Relaxed crystal structures

GdHfIr2 (Fm-3m), relaxed in r2SCAN:
{"group": "Fm-3m", "cell": {"a": 6.706}, "sites": [["Gd", "4a", 0, 0, 0], ["Hf", "4b", 0.5, 0.5, 0.5], ["Ir", "8c", 0.25, 0.25, 0.25]]}

GdWRu2 (Fm-3m), relaxed in r2SCAN:
{"group": "Fm-3m", "cell": {"a": 6.471}, "sites": [["Gd", "4a", 0, 0, 0], ["W", "4b", 0.5, 0.5, 0.5], ["Ru", "8c", 0.25, 0.25, 0.25]]}

GdHfOs2 (Fm-3m), relaxed in r2SCAN:
{"group": "Fm-3m", "cell": {"a": 6.652}, "sites": [["Gd", "4a", 0, 0, 0], ["Hf", "4b", 0.5, 0.5, 0.5], ["Os", "8c", 0.25, 0.25, 0.25]]}

GdIr3 (Pm-3m), relaxed in r2SCAN:
{"group": "Pm-3m", "cell": {"a": 4.049}, "sites": [["Gd", "1a", 0, 0, 0], ["Ir", "3c", 0, 0.5, 0.5]]}
